Relaxed structures from a DFT study of the gas-phase oxidative addition IrCp(CO) + H2 → IrH2Cp(CO)

They can include metastable forms and fragments. Learned potentials proposed many of the starting structures.

A free molecule (6 C, 7 H, 1 Ir and 1 O atoms, singlet), relaxed in ωB97X-D3(BJ):
15
pbc="F F F"
Ir -0.064 0.92 0.052
C 1.092 -1.062 0.125
H 2.178 -1.135 0.167
C 0.291 -1.05 -1.072
H 0.665 -1.113 -2.093
C -1.072 -0.965 -0.687
H -1.928 -0.942 -1.361
C -1.131 -0.897 0.748
H -2.035 -0.868 1.354
C 0.218 -0.984 1.24
H 0.516 -0.977 2.287
C 1.015 2.245 -0.656
O 1.679 3.073 -1.091
H -0.164 1.869 1.312
H -1.258 1.885 -0.325
